Relaxed structures from a DFT study of C on P's site in free-standing monolayer phosphorene

They can include metastable forms and reference structures, such as a clean host or a free molecule. Learned potentials proposed many of the starting structures, and made any amorphous part.

A slab (CP143, charge +2, net moment 1 μB), relaxed in r2SCAN+rVV10:
144
Lattice="19.7268 0 0 0 27.5215 0 0 0 18" pbc="T T F"
P 1.651 2.773 7.886
P 18.077 2.773 7.886
P 0 4.213 7.905
P 4.941 25.61 7.918
P 14.787 25.61 7.919
P 1.615 25.671 7.936
P 18.112 25.671 7.938
P 3.303 27.09 7.88
P 6.563 27.11 7.944
P 13.166 27.11 7.945
P 16.425 27.091 7.881
P 4.914 2.721 7.961
P 8.213 2.707 7.992
P 11.515 2.707 7.992
P 14.814 2.721 7.962
P 3.293 4.216 7.976
P 6.572 4.177 8.001
P 9.864 4.165 8.01
P 13.156 4.176 8.003
P 16.435 4.216 7.977
P 1.65 7.299 8.02
P 4.934 7.288 8.024
P 8.219 7.287 8.028
P 11.509 7.287 8.029
P 14.794 7.288 8.026
P 18.077 7.299 8.021
P 9.864 8.748 8.031
P 0 8.754 8.001
P 3.294 8.762 8.014
P 6.578 8.755 8.027
P 13.15 8.755 8.029
P 16.434 8.762 8.015
P 1.646 11.885 8.023
P 4.933 11.879 8.023
P 8.219 11.881 8.026
P 11.509 11.881 8.027
P 14.795 11.879 8.025
P 18.082 11.885 8.024
P 0 13.347 8.022
P 3.29 13.35 8.022
P 6.576 13.348 8.023
P 9.864 13.343 8.024
P 13.152 13.348 8.025
P 16.437 13.35 8.023
P 1.644 16.472 8.028
P 4.93 16.467 8.021
P 8.218 16.471 8.018
P 11.51 16.471 8.019
P 14.797 16.467 8.023
P 18.084 16.472 8.029
P 0 17.935 8.028
P 3.288 17.937 8.02
P 6.574 17.936 8.014
P 9.864 17.933 8.014
P 13.155 17.936 8.015
P 16.44 17.937 8.022
P 1.64 21.05 7.991
P 4.931 21.05 7.988
P 8.22 21.053 7.988
P 11.508 21.053 7.989
P 14.797 21.05 7.991
P 18.087 21.05 7.992
P 0 22.517 7.979
P 3.283 22.515 7.972
P 6.576 22.519 7.972
P 9.864 22.518 7.976
P 13.152 22.519 7.974
P 16.444 22.515 7.973
P 8.22 25.659 7.961
P 11.509 25.659 7.961
P 9.864 27.122 7.97
P 0 27.129 8.093
C 0.001 0.749 9.463
P 1.444 1.718 9.911
P 18.285 1.719 9.911
P 3.216 0.364 9.951
P 6.524 0.405 10.043
P 13.204 0.405 10.045
P 16.513 0.365 9.952
P 4.85 1.869 10.039
P 14.877 1.869 10.04
P 0 4.98 10.034
P 1.643 24.846 10.044
P 4.927 24.834 10.028
P 14.801 24.834 10.029
P 18.085 24.846 10.045
P 9.864 0.407 10.069
P 8.194 1.861 10.074
P 11.534 1.861 10.075
P 3.282 4.99 10.086
P 6.568 4.981 10.102
P 9.864 4.981 10.106
P 13.16 4.981 10.103
P 16.446 4.991 10.088
P 1.634 6.447 10.102
P 8.216 6.443 10.115
P 11.511 6.443 10.116
P 18.094 6.448 10.102
P 4.929 6.459 10.114
P 14.798 6.459 10.116
P 0.001 9.585 10.096
P 3.289 9.584 10.108
P 6.575 9.584 10.118
P 9.864 9.587 10.12
P 13.152 9.584 10.12
P 16.439 9.584 10.109
P 1.644 11.048 10.112
P 18.084 11.048 10.113
P 4.932 11.055 10.115
P 8.219 11.051 10.117
P 11.508 11.051 10.118
P 14.796 11.055 10.117
P 0.001 14.176 10.113
P 3.29 14.174 10.114
P 6.576 14.177 10.114
P 9.864 14.182 10.114
P 13.152 14.177 10.116
P 16.438 14.174 10.115
P 1.646 15.64 10.119
P 4.932 15.645 10.115
P 8.219 15.644 10.111
P 11.509 15.644 10.112
P 14.796 15.645 10.117
P 18.083 15.639 10.12
P 0.001 18.782 10.115
P 3.29 18.777 10.107
P 6.575 18.777 10.1
P 9.864 18.779 10.1
P 13.153 18.778 10.102
P 16.438 18.777 10.109
P 1.647 20.244 10.089
P 4.932 20.248 10.089
P 8.22 20.242 10.087
P 11.508 20.242 10.088
P 14.796 20.248 10.091
P 18.081 20.244 10.09
P 0.001 23.383 10.062
P 3.278 23.371 10.054
P 6.571 23.364 10.055
P 9.864 23.37 10.06
P 13.157 23.364 10.057
P 16.449 23.371 10.056
P 8.216 24.83 10.052
P 11.512 24.83 10.053

A slab (CP143, charge +1), relaxed in r2SCAN+rVV10:
144
Lattice="19.7268 0 0 0 27.5215 0 0 0 18" pbc="T T F"
P 3.305 27.092 7.85
P 16.423 27.092 7.849
P 1.652 2.783 7.881
P 18.076 2.783 7.88
P 0.001 4.222 7.915
P 0.001 22.512 7.948
P 3.285 22.508 7.943
P 6.579 22.515 7.943
P 9.864 22.518 7.946
P 13.148 22.514 7.943
P 16.443 22.508 7.942
P 4.945 25.614 7.883
P 14.783 25.614 7.882
P 1.615 25.677 7.897
P 8.223 25.659 7.929
P 11.505 25.659 7.928
P 18.113 25.678 7.896
P 6.566 27.117 7.919
P 9.864 27.134 7.946
P 13.162 27.116 7.918
P 4.917 2.731 7.957
P 8.215 2.709 7.991
P 11.513 2.709 7.99
P 14.811 2.731 7.956
P 3.294 4.222 7.984
P 6.577 4.187 8.01
P 9.864 4.177 8.018
P 13.151 4.187 8.009
P 16.434 4.222 7.983
P 1.651 7.302 8.044
P 18.077 7.302 8.043
P 0.001 8.756 8.029
P 3.296 8.761 8.043
P 16.432 8.762 8.042
P 0.001 13.344 8.048
P 3.292 13.346 8.05
P 16.436 13.346 8.049
P 1.645 16.466 8.041
P 4.934 16.461 8.036
P 8.22 16.46 8.033
P 11.508 16.46 8.033
P 14.794 16.461 8.035
P 18.083 16.466 8.04
P 0.001 17.928 8.029
P 3.29 17.929 8.024
P 6.577 17.931 8.019
P 9.864 17.93 8.016
P 13.151 17.931 8.018
P 16.438 17.928 8.024
P 1.641 21.045 7.97
P 4.933 21.045 7.969
P 8.223 21.043 7.968
P 11.505 21.043 7.968
P 14.794 21.045 7.968
P 18.087 21.045 7.97
P 0.001 27.141 8.042
P 4.937 7.291 8.052
P 8.222 7.285 8.054
P 11.505 7.285 8.053
P 14.791 7.291 8.051
P 6.581 8.758 8.057
P 9.864 8.757 8.061
P 13.146 8.758 8.056
P 1.647 11.884 8.053
P 4.936 11.878 8.055
P 8.221 11.875 8.056
P 11.506 11.875 8.056
P 14.792 11.878 8.054
P 18.081 11.884 8.052
P 6.579 13.347 8.052
P 9.864 13.347 8.052
P 13.149 13.347 8.051
C 0.001 0.738 9.435
P 3.216 0.36 9.923
P 16.512 0.359 9.922
P 1.44 1.705 9.893
P 18.288 1.705 9.892
P 6.525 0.395 10.022
P 13.203 0.395 10.02
P 4.852 1.861 10.027
P 14.876 1.861 10.026
P 0 4.975 10.047
P 0 23.389 10.024
P 3.277 23.379 10.019
P 6.574 23.364 10.022
P 9.864 23.367 10.027
P 13.154 23.364 10.022
P 16.45 23.379 10.018
P 4.93 24.835 9.99
P 8.217 24.835 10.019
P 11.511 24.835 10.018
P 14.798 24.834 9.989
P 1.642 24.852 10.001
P 18.086 24.852 10.001
P 9.864 0.392 10.051
P 8.195 1.856 10.066
P 11.533 1.856 10.065
P 3.284 4.986 10.098
P 6.572 4.972 10.116
P 9.864 4.969 10.12
P 13.156 4.972 10.115
P 16.444 4.986 10.097
P 1.635 6.441 10.12
P 8.219 6.442 10.137
P 11.509 6.442 10.136
P 18.093 6.441 10.12
P 4.932 6.451 10.136
P 14.796 6.452 10.135
P 0.001 9.584 10.124
P 3.291 9.585 10.136
P 6.578 9.581 10.148
P 13.15 9.581 10.147
P 16.437 9.584 10.136
P 1.644 11.046 10.14
P 18.084 11.046 10.14
P 4.934 11.053 10.146
P 8.221 11.054 10.149
P 11.507 11.054 10.148
P 14.793 11.053 10.145
P 0 14.181 10.135
P 3.291 14.18 10.137
P 6.579 14.179 10.139
P 9.864 14.18 10.139
P 13.149 14.179 10.138
P 16.436 14.18 10.136
P 1.646 15.644 10.135
P 4.934 15.65 10.133
P 14.793 15.65 10.132
P 18.082 15.644 10.135
P 8.221 15.653 10.131
P 11.507 15.653 10.13
P 0.001 18.791 10.107
P 3.291 18.788 10.102
P 6.577 18.785 10.097
P 9.864 18.781 10.096
P 13.15 18.785 10.097
P 16.436 18.787 10.102
P 1.647 20.252 10.072
P 4.934 20.257 10.072
P 8.222 20.254 10.072
P 11.506 20.254 10.072
P 14.794 20.257 10.071
P 18.081 20.252 10.071
P 9.864 9.581 10.151

A slab (CP143, net moment 1 μB), relaxed in r2SCAN+rVV10:
144
Lattice="19.7268 0 0 0 27.5215 0 0 0 18" pbc="T T F"
P 4.915 2.719 7.947
P 14.813 2.719 7.947
P 1.651 2.757 7.865
P 18.077 2.757 7.864
P 0.001 4.209 7.893
P 4.943 25.605 7.928
P 14.785 25.605 7.928
P 1.608 25.662 7.944
P 18.12 25.662 7.944
P 3.299 27.079 7.873
P 6.564 27.105 7.947
P 13.164 27.105 7.947
P 16.429 27.079 7.873
P 8.215 2.7 7.984
P 11.513 2.7 7.984
P 3.292 4.211 7.954
P 6.574 4.173 7.989
P 9.864 4.167 7.999
P 13.154 4.173 7.989
P 16.436 4.211 7.955
P 1.649 7.303 8.002
P 4.934 7.294 8.017
P 8.221 7.288 8.024
P 11.507 7.288 8.024
P 14.794 7.294 8.017
P 18.079 7.303 8.002
P 0.001 8.766 8.007
P 3.294 8.768 8.018
P 6.579 8.761 8.031
P 9.864 8.758 8.035
P 13.149 8.761 8.032
P 16.434 8.768 8.018
P 1.646 11.884 8.037
P 4.934 11.882 8.041
P 8.221 11.881 8.044
P 11.507 11.881 8.044
P 14.794 11.881 8.041
P 18.082 11.884 8.037
P 0.001 13.351 8.041
P 3.291 13.351 8.043
P 6.578 13.351 8.046
P 9.864 13.351 8.047
P 13.15 13.351 8.046
P 16.437 13.351 8.043
P 1.644 16.469 8.045
P 4.932 16.468 8.044
P 8.22 16.468 8.045
P 11.508 16.468 8.045
P 14.796 16.468 8.044
P 18.084 16.469 8.045
P 0.001 17.937 8.042
P 3.289 17.937 8.04
P 6.576 17.938 8.038
P 9.864 17.937 8.039
P 13.152 17.938 8.038
P 16.439 17.937 8.04
P 8.221 21.048 8.014
P 11.507 21.048 8.014
P 1.641 21.052 8.014
P 4.929 21.054 8.015
P 14.799 21.055 8.015
P 18.087 21.052 8.014
P 0.001 22.523 7.998
P 3.282 22.521 7.997
P 6.578 22.519 7.996
P 9.864 22.52 7.997
P 13.15 22.519 7.996
P 16.446 22.521 7.997
P 8.221 25.65 7.972
P 11.507 25.649 7.972
P 9.864 27.121 7.976
P 0.001 27.153 8.029
C 0.001 0.732 9.442
P 3.213 0.364 9.939
P 16.516 0.365 9.939
P 1.44 1.721 9.884
P 18.288 1.721 9.884
P 6.523 0.408 10.038
P 13.205 0.408 10.038
P 4.847 1.868 10.022
P 14.881 1.868 10.022
P 0 4.968 10.017
P 4.929 24.84 10.038
P 14.8 24.84 10.038
P 1.639 24.862 10.049
P 18.089 24.863 10.049
P 9.864 0.405 10.069
P 8.194 1.867 10.066
P 11.534 1.867 10.066
P 3.279 4.98 10.062
P 6.568 4.976 10.087
P 9.864 4.974 10.094
P 13.16 4.976 10.087
P 16.449 4.98 10.063
P 1.633 6.443 10.077
P 4.926 6.45 10.099
P 8.217 6.443 10.105
P 11.511 6.443 10.105
P 14.802 6.45 10.099
P 18.095 6.444 10.077
P 0.001 9.576 10.104
P 3.288 9.577 10.113
P 6.576 9.577 10.124
P 9.864 9.577 10.126
P 13.152 9.577 10.124
P 16.44 9.577 10.113
P 1.643 11.045 10.121
P 4.932 11.048 10.127
P 8.22 11.048 10.13
P 11.508 11.048 10.13
P 14.796 11.048 10.127
P 18.085 11.045 10.121
P 0.001 14.174 10.131
P 3.289 14.174 10.133
P 6.576 14.175 10.136
P 9.864 14.176 10.136
P 13.152 14.175 10.136
P 16.439 14.174 10.133
P 1.645 15.643 10.134
P 4.932 15.645 10.135
P 8.22 15.646 10.135
P 11.508 15.646 10.135
P 14.796 15.645 10.135
P 18.083 15.643 10.134
P 0.001 18.778 10.125
P 3.289 18.777 10.124
P 6.575 18.777 10.122
P 9.864 18.773 10.123
P 13.153 18.777 10.122
P 16.439 18.777 10.123
P 1.645 20.246 10.11
P 4.931 20.248 10.111
P 8.221 20.245 10.111
P 11.507 20.245 10.111
P 14.797 20.248 10.111
P 18.083 20.246 10.11
P 0.001 23.39 10.073
P 3.276 23.382 10.073
P 6.571 23.368 10.073
P 9.864 23.368 10.077
P 13.157 23.368 10.073
P 16.452 23.382 10.073
P 8.217 24.836 10.065
P 11.511 24.836 10.065

A slab (CP143, charge +1), relaxed in HSE06:
144
Lattice="19.7035 0 0 0 27.4992 0 0 0 18" pbc="T T F"
P 1.648 2.781 7.885
P 18.056 2.781 7.885
P 0 4.219 7.896
P 4.941 25.584 7.946
P 14.763 25.584 7.945
P 3.307 27.065 7.894
P 16.397 27.065 7.893
P 4.911 2.718 7.977
P 8.204 2.693 8.014
P 11.499 2.693 8.013
P 14.793 2.718 7.975
P 3.294 4.214 7.985
P 6.569 4.173 8.014
P 9.852 4.16 8.025
P 13.134 4.173 8.013
P 16.41 4.214 7.984
P 1.65 7.294 8.02
P 4.931 7.282 8.029
P 8.212 7.273 8.035
P 11.492 7.274 8.034
P 14.773 7.282 8.028
P 18.054 7.294 8.019
P 0 8.749 7.997
P 6.575 8.749 8.031
P 9.852 8.744 8.036
P 13.129 8.749 8.029
P 3.293 8.755 8.014
P 16.411 8.755 8.012
P 1.645 11.876 8.026
P 4.93 11.87 8.031
P 8.211 11.868 8.035
P 11.492 11.867 8.034
P 14.774 11.87 8.03
P 18.06 11.876 8.026
P 0 13.338 8.027
P 3.288 13.339 8.03
P 6.572 13.34 8.035
P 9.852 13.339 8.036
P 13.132 13.339 8.034
P 16.416 13.339 8.029
P 1.643 16.456 8.038
P 4.928 16.452 8.036
P 8.21 16.453 8.037
P 11.493 16.453 8.036
P 14.776 16.452 8.035
P 18.061 16.456 8.037
P 0 17.919 8.039
P 3.286 17.919 8.035
P 6.569 17.923 8.033
P 9.852 17.923 8.033
P 13.135 17.923 8.032
P 16.418 17.919 8.034
P 1.64 21.027 8.001
P 4.932 21.03 8.005
P 8.214 21.033 8.011
P 11.49 21.033 8.01
P 14.772 21.03 8.004
P 18.065 21.027 8.001
P 0 22.493 7.995
P 3.283 22.49 7.991
P 6.572 22.503 7.997
P 9.852 22.507 8.002
P 13.132 22.503 7.995
P 16.422 22.49 7.99
P 1.627 25.641 7.96
P 8.213 25.633 7.992
P 11.491 25.633 7.991
P 18.077 25.641 7.959
P 6.557 27.088 7.974
P 9.852 27.107 8.001
P 13.147 27.088 7.973
P 0 27.067 8.16
C 0 0.771 9.442
P 1.449 1.729 9.9
P 18.255 1.729 9.9
P 3.212 0.37 9.952
P 16.492 0.37 9.951
P 4.846 1.873 10.043
P 14.858 1.873 10.042
P 0 4.982 10.011
P 4.922 24.806 10.042
P 14.782 24.806 10.041
P 6.515 0.403 10.059
P 9.852 0.402 10.088
P 13.189 0.403 10.058
P 8.184 1.866 10.088
P 11.52 1.866 10.088
P 3.279 4.996 10.079
P 6.561 4.977 10.1
P 9.852 4.972 10.107
P 13.143 4.977 10.099
P 16.424 4.995 10.077
P 1.631 6.449 10.089
P 8.209 6.444 10.111
P 11.495 6.444 10.111
P 18.073 6.449 10.088
P 4.927 6.459 10.107
P 14.777 6.459 10.105
P 0 9.574 10.078
P 3.286 9.575 10.094
P 6.569 9.572 10.109
P 9.852 9.571 10.113
P 13.135 9.572 10.107
P 16.418 9.575 10.092
P 1.641 11.037 10.099
P 4.928 11.043 10.108
P 8.211 11.043 10.112
P 11.493 11.043 10.112
P 14.776 11.043 10.106
P 18.062 11.037 10.099
P 0 14.16 10.106
P 3.286 14.159 10.109
P 6.57 14.16 10.114
P 9.852 14.161 10.114
P 13.134 14.16 10.113
P 16.417 14.159 10.108
P 1.643 15.624 10.113
P 4.927 15.629 10.114
P 8.21 15.632 10.115
P 11.494 15.632 10.115
P 14.777 15.629 10.113
P 18.061 15.624 10.113
P 0 18.761 10.112
P 3.287 18.758 10.107
P 6.569 18.758 10.107
P 9.852 18.756 10.107
P 13.135 18.758 10.106
P 16.417 18.758 10.106
P 1.644 20.224 10.086
P 4.927 20.228 10.09
P 8.212 20.228 10.096
P 11.493 20.228 10.095
P 14.777 20.228 10.089
P 18.059 20.224 10.085
P 3.279 23.339 10.061
P 6.567 23.338 10.069
P 9.852 23.343 10.076
P 13.137 23.338 10.068
P 16.425 23.339 10.059
P 0 23.351 10.066
P 1.645 24.808 10.057
P 8.207 24.812 10.07
P 11.497 24.812 10.07
P 18.059 24.808 10.056

A slab (CP143, net moment 1 μB), relaxed in HSE06:
144
Lattice="19.7035 0 0 0 27.4992 0 0 0 18" pbc="T T F"
P 1.647 2.761 7.849
P 18.057 2.761 7.849
P 4.909 2.719 7.939
P 14.796 2.719 7.939
P 0 4.217 7.882
P 1.612 25.63 7.934
P 4.939 25.58 7.916
P 14.765 25.58 7.916
P 18.092 25.631 7.934
P 3.296 27.052 7.852
P 6.556 27.081 7.935
P 13.148 27.081 7.935
P 16.408 27.052 7.852
P 8.205 2.699 7.978
P 11.499 2.699 7.978
P 3.29 4.212 7.951
P 6.566 4.172 7.987
P 9.852 4.164 7.998
P 13.138 4.172 7.987
P 16.414 4.212 7.951
P 1.646 7.302 8.012
P 4.928 7.293 8.028
P 8.21 7.286 8.036
P 11.493 7.286 8.036
P 14.776 7.293 8.028
P 18.058 7.302 8.012
P 0 8.766 8.026
P 3.29 8.767 8.036
P 6.572 8.758 8.05
P 13.132 8.758 8.05
P 16.414 8.767 8.036
P 1.638 21.029 8.017
P 4.923 21.032 8.017
P 8.211 21.027 8.017
P 11.493 21.027 8.017
P 14.781 21.032 8.017
P 18.065 21.029 8.017
P 0 22.5 7.996
P 3.278 22.498 7.995
P 6.57 22.496 7.994
P 9.852 22.498 7.995
P 13.134 22.496 7.994
P 16.426 22.498 7.995
P 8.212 25.627 7.961
P 11.492 25.627 7.961
P 0 27.115 8.016
P 9.852 27.098 7.964
P 9.852 8.754 8.053
P 1.643 11.874 8.065
P 4.928 11.872 8.069
P 8.211 11.871 8.072
P 11.493 11.871 8.072
P 14.776 11.872 8.068
P 18.061 11.874 8.064
P 0 13.341 8.069
P 3.286 13.341 8.071
P 6.57 13.34 8.074
P 9.852 13.34 8.075
P 13.134 13.34 8.074
P 16.418 13.341 8.071
P 4.926 16.45 8.066
P 14.778 16.45 8.066
P 1.642 16.45 8.066
P 8.21 16.45 8.067
P 11.494 16.45 8.067
P 18.062 16.45 8.066
P 0 17.918 8.057
P 3.284 17.918 8.055
P 6.568 17.919 8.055
P 9.852 17.918 8.056
P 13.136 17.919 8.054
P 16.42 17.918 8.055
C 0 0.74 9.393
P 3.207 0.36 9.909
P 16.497 0.361 9.909
P 1.444 1.725 9.851
P 18.261 1.726 9.851
P 6.514 0.403 10.015
P 9.852 0.402 10.046
P 13.19 0.403 10.015
P 4.84 1.862 9.998
P 8.183 1.862 10.046
P 11.521 1.862 10.046
P 14.864 1.862 9.998
P 0 4.959 9.997
P 3.274 4.972 10.05
P 1.639 24.84 10.029
P 4.922 24.822 10.017
P 8.207 24.819 10.044
P 11.497 24.819 10.044
P 14.782 24.822 10.017
P 18.065 24.84 10.03
P 6.559 4.966 10.075
P 9.852 4.963 10.083
P 13.145 4.966 10.075
P 16.429 4.972 10.05
P 1.63 6.435 10.07
P 4.92 6.44 10.093
P 8.207 6.432 10.101
P 11.497 6.432 10.1
P 14.784 6.44 10.093
P 18.074 6.436 10.07
P 0 9.564 10.114
P 3.284 9.566 10.122
P 6.568 9.566 10.133
P 9.852 9.565 10.136
P 13.136 9.566 10.133
P 16.42 9.566 10.122
P 1.641 11.034 10.135
P 4.926 11.036 10.141
P 8.21 11.036 10.144
P 11.494 11.036 10.144
P 14.778 11.036 10.14
P 18.063 11.034 10.135
P 0 14.163 10.146
P 3.284 14.164 10.148
P 16.419 14.164 10.148
P 1.642 15.633 10.145
P 4.926 15.634 10.146
P 8.21 15.636 10.147
P 11.494 15.636 10.147
P 14.778 15.634 10.146
P 18.062 15.633 10.145
P 0 18.764 10.125
P 3.284 18.764 10.123
P 6.567 18.765 10.122
P 9.852 18.762 10.124
P 13.137 18.765 10.122
P 16.42 18.764 10.123
P 1.642 20.233 10.104
P 4.925 20.235 10.105
P 8.21 20.233 10.105
P 11.493 20.233 10.105
P 14.779 20.235 10.104
P 18.062 20.233 10.104
P 0 23.369 10.056
P 3.275 23.361 10.056
P 6.564 23.351 10.056
P 9.852 23.352 10.06
P 13.14 23.351 10.056
P 16.429 23.361 10.056
P 6.568 14.165 10.151
P 9.852 14.166 10.151
P 13.136 14.165 10.15

A slab (CP143, charge -1), relaxed in r2SCAN+rVV10:
144
Lattice="19.7268 0 0 0 27.5215 0 0 0 18" pbc="T T F"
P 1.657 2.747 7.859
P 4.912 2.725 7.946
P 14.816 2.725 7.948
P 18.07 2.747 7.857
P 0.001 4.197 7.914
P 3.292 4.217 7.94
P 16.436 4.217 7.943
P 4.934 25.606 7.946
P 14.794 25.607 7.947
P 3.284 27.073 7.894
P 16.443 27.074 7.897
P 8.217 2.704 7.994
P 11.511 2.703 7.996
P 6.574 4.172 7.996
P 9.864 4.169 8.01
P 13.154 4.172 7.998
P 1.644 7.299 7.991
P 4.933 7.295 8.022
P 8.22 7.294 8.034
P 11.508 7.294 8.035
P 14.795 7.295 8.024
P 18.083 7.299 7.993
P 0 8.768 8.023
P 3.29 8.765 8.029
P 6.577 8.763 8.044
P 9.864 8.762 8.049
P 13.152 8.762 8.046
P 16.437 8.765 8.03
P 1.644 11.878 8.04
P 4.932 11.878 8.048
P 14.795 11.878 8.05
P 18.083 11.878 8.041
P 0 13.348 8.046
P 3.288 13.348 8.048
P 16.439 13.348 8.05
P 1.644 16.469 8.041
P 4.931 16.468 8.045
P 8.219 16.467 8.049
P 11.509 16.467 8.05
P 14.797 16.468 8.047
P 18.084 16.469 8.042
P 0 17.939 8.033
P 3.288 17.939 8.035
P 6.575 17.937 8.04
P 9.864 17.935 8.044
P 13.153 17.937 8.042
P 16.44 17.939 8.037
P 8.22 21.049 8.026
P 11.508 21.049 8.027
P 1.64 21.061 8.018
P 4.925 21.061 8.023
P 14.802 21.061 8.025
P 18.087 21.061 8.019
P 0 22.535 7.997
P 3.281 22.532 8.005
P 6.578 22.52 8.009
P 9.864 22.519 8.011
P 13.15 22.52 8.01
P 16.446 22.532 8.006
P 8.219 25.648 7.989
P 11.509 25.648 7.99
P 1.585 25.667 7.955
P 18.142 25.668 7.957
P 6.56 27.1 7.959
P 9.864 27.116 7.992
P 13.168 27.101 7.961
P 0 27.203 7.96
P 8.221 11.88 8.054
P 11.508 11.88 8.055
P 6.576 13.348 8.053
P 9.864 13.349 8.056
P 13.152 13.348 8.055
C 0.001 0.703 9.45
P 1.411 1.714 9.867
P 18.319 1.715 9.866
P 3.198 0.374 9.955
P 6.517 0.417 10.043
P 13.211 0.417 10.045
P 16.53 0.375 9.958
P 4.836 1.869 10.018
P 14.891 1.869 10.02
P 0 4.953 10.044
P 9.864 0.408 10.08
P 8.193 1.867 10.073
P 11.534 1.867 10.074
P 3.274 4.971 10.055
P 6.566 4.977 10.091
P 9.864 4.979 10.102
P 13.162 4.977 10.093
P 16.454 4.971 10.058
P 1.63 6.437 10.069
P 4.918 6.444 10.101
P 8.214 6.444 10.112
P 11.513 6.444 10.113
P 14.81 6.444 10.103
P 18.098 6.438 10.071
P 0.001 9.571 10.124
P 3.285 9.573 10.126
P 6.575 9.579 10.135
P 9.864 9.581 10.14
P 13.153 9.579 10.137
P 16.443 9.573 10.128
P 1.642 11.044 10.127
P 4.927 11.045 10.134
P 8.219 11.05 10.141
P 11.509 11.05 10.142
P 14.8 11.045 10.136
P 18.086 11.044 10.128
P 0.001 14.175 10.135
P 3.286 14.176 10.136
P 6.574 14.177 10.14
P 9.864 14.178 10.143
P 13.154 14.177 10.142
P 16.442 14.176 10.138
P 1.643 15.647 10.132
P 4.93 15.647 10.135
P 8.218 15.647 10.139
P 11.509 15.647 10.14
P 14.798 15.646 10.137
P 18.085 15.647 10.133
P 0.001 18.778 10.118
P 3.285 18.777 10.12
P 6.571 18.774 10.123
P 9.864 18.769 10.128
P 13.156 18.774 10.125
P 16.443 18.777 10.122
P 1.643 20.249 10.113
P 4.928 20.247 10.116
P 8.219 20.24 10.119
P 11.508 20.24 10.12
P 14.799 20.247 10.118
P 18.085 20.249 10.114
P 0.001 23.392 10.075
P 3.27 23.387 10.082
P 6.568 23.366 10.086
P 9.864 23.367 10.09
P 13.16 23.367 10.088
P 16.458 23.387 10.084
P 4.926 24.84 10.053
P 8.216 24.833 10.08
P 11.512 24.833 10.081
P 14.802 24.84 10.055
P 1.634 24.873 10.057
P 18.094 24.873 10.059

A slab (CP143, charge -1, net moment 2 μB), relaxed in r2SCAN+rVV10:
144
Lattice="19.7268 0 0 0 27.5215 0 0 0 18" pbc="T T F"
P 1.651 2.75 7.836
P 18.077 2.75 7.833
P 4.916 2.714 7.911
P 8.216 2.695 7.943
P 11.511 2.695 7.941
P 14.812 2.714 7.908
P 0.001 4.201 7.853
P 3.293 4.204 7.91
P 6.575 4.168 7.942
P 9.864 4.162 7.948
P 13.152 4.168 7.939
P 16.435 4.204 7.908
P 4.944 25.595 7.932
P 14.784 25.595 7.929
P 18.12 25.655 7.949
P 3.3 27.067 7.869
P 6.565 27.093 7.935
P 13.162 27.093 7.932
P 16.428 27.067 7.867
P 1.649 7.308 7.956
P 4.935 7.299 7.968
P 8.221 7.294 7.969
P 11.506 7.294 7.968
P 14.793 7.3 7.964
P 18.079 7.308 7.955
P 0.001 8.771 7.964
P 3.295 8.772 7.974
P 6.58 8.766 7.984
P 9.863 8.763 7.984
P 13.147 8.766 7.981
P 16.433 8.772 7.971
P 1.646 11.895 8.019
P 4.935 11.893 8.02
P 8.221 11.892 8.019
P 11.506 11.892 8.017
P 14.793 11.893 8.017
P 18.082 11.896 8.017
P 0.001 13.361 8.036
P 3.291 13.361 8.037
P 6.578 13.361 8.037
P 9.863 13.361 8.035
P 13.149 13.361 8.034
P 16.437 13.361 8.035
P 1.642 21.047 8.049
P 4.93 21.05 8.046
P 8.222 21.043 8.042
P 11.506 21.043 8.04
P 14.798 21.05 8.043
P 18.087 21.047 8.047
P 0.001 22.516 8.029
P 3.283 22.515 8.026
P 6.579 22.512 8.021
P 9.863 22.514 8.018
P 13.148 22.512 8.018
P 16.445 22.515 8.023
P 8.221 25.639 7.972
P 11.506 25.639 7.97
P 1.608 25.654 7.95
P 0.001 27.147 8.024
P 9.864 27.11 7.96
P 1.645 16.475 8.069
P 4.933 16.474 8.066
P 8.22 16.473 8.062
P 11.508 16.473 8.06
P 14.795 16.474 8.062
P 18.084 16.475 8.067
P 0.001 17.94 8.074
P 3.289 17.941 8.072
P 6.576 17.941 8.066
P 9.863 17.941 8.063
P 13.151 17.941 8.063
P 16.439 17.941 8.069
C 0 0.735 9.432
P 3.215 0.373 9.931
P 16.512 0.373 9.929
P 1.44 1.726 9.865
P 18.287 1.727 9.864
P 6.526 0.417 10.026
P 13.202 0.418 10.023
P 4.85 1.876 9.999
P 8.196 1.876 10.039
P 11.533 1.876 10.037
P 14.878 1.876 9.995
P 0 4.973 9.977
P 3.281 4.984 10.02
P 6.57 4.979 10.044
P 9.864 4.978 10.048
P 13.158 4.98 10.041
P 16.447 4.984 10.018
P 1.634 6.445 10.035
P 18.093 6.446 10.033
P 9.864 0.415 10.053
P 8.218 6.445 10.058
P 11.51 6.446 10.056
P 4.928 6.452 10.056
P 14.799 6.452 10.052
P 0 9.57 10.071
P 3.29 9.571 10.08
P 6.578 9.571 10.089
P 9.864 9.57 10.089
P 13.15 9.571 10.086
P 16.437 9.571 10.077
P 1.644 11.036 10.101
P 4.934 11.039 10.105
P 8.222 11.04 10.106
P 11.507 11.04 10.104
P 14.794 11.039 10.102
P 18.083 11.036 10.099
P 0 14.165 10.141
P 3.291 14.165 10.143
P 6.578 14.165 10.143
P 9.864 14.167 10.141
P 13.15 14.165 10.14
P 16.437 14.165 10.14
P 8.222 20.243 10.149
P 11.506 20.243 10.147
P 14.795 20.246 10.148
P 18.081 20.243 10.15
P 0 23.398 10.103
P 3.278 23.39 10.102
P 6.573 23.374 10.101
P 9.864 23.375 10.101
P 13.155 23.374 10.098
P 16.449 23.39 10.1
P 4.931 24.846 10.056
P 8.219 24.842 10.08
P 11.51 24.842 10.078
P 14.797 24.846 10.053
P 1.64 24.868 10.065
P 18.087 24.868 10.064
P 1.645 15.632 10.158
P 4.934 15.635 10.157
P 8.221 15.636 10.154
P 11.508 15.636 10.153
P 14.793 15.635 10.154
P 18.082 15.632 10.156
P 0 18.776 10.167
P 3.29 18.775 10.165
P 6.577 18.775 10.16
P 9.864 18.771 10.159
P 13.152 18.775 10.157
P 16.437 18.775 10.162
P 1.646 20.243 10.151
P 4.933 20.246 10.151
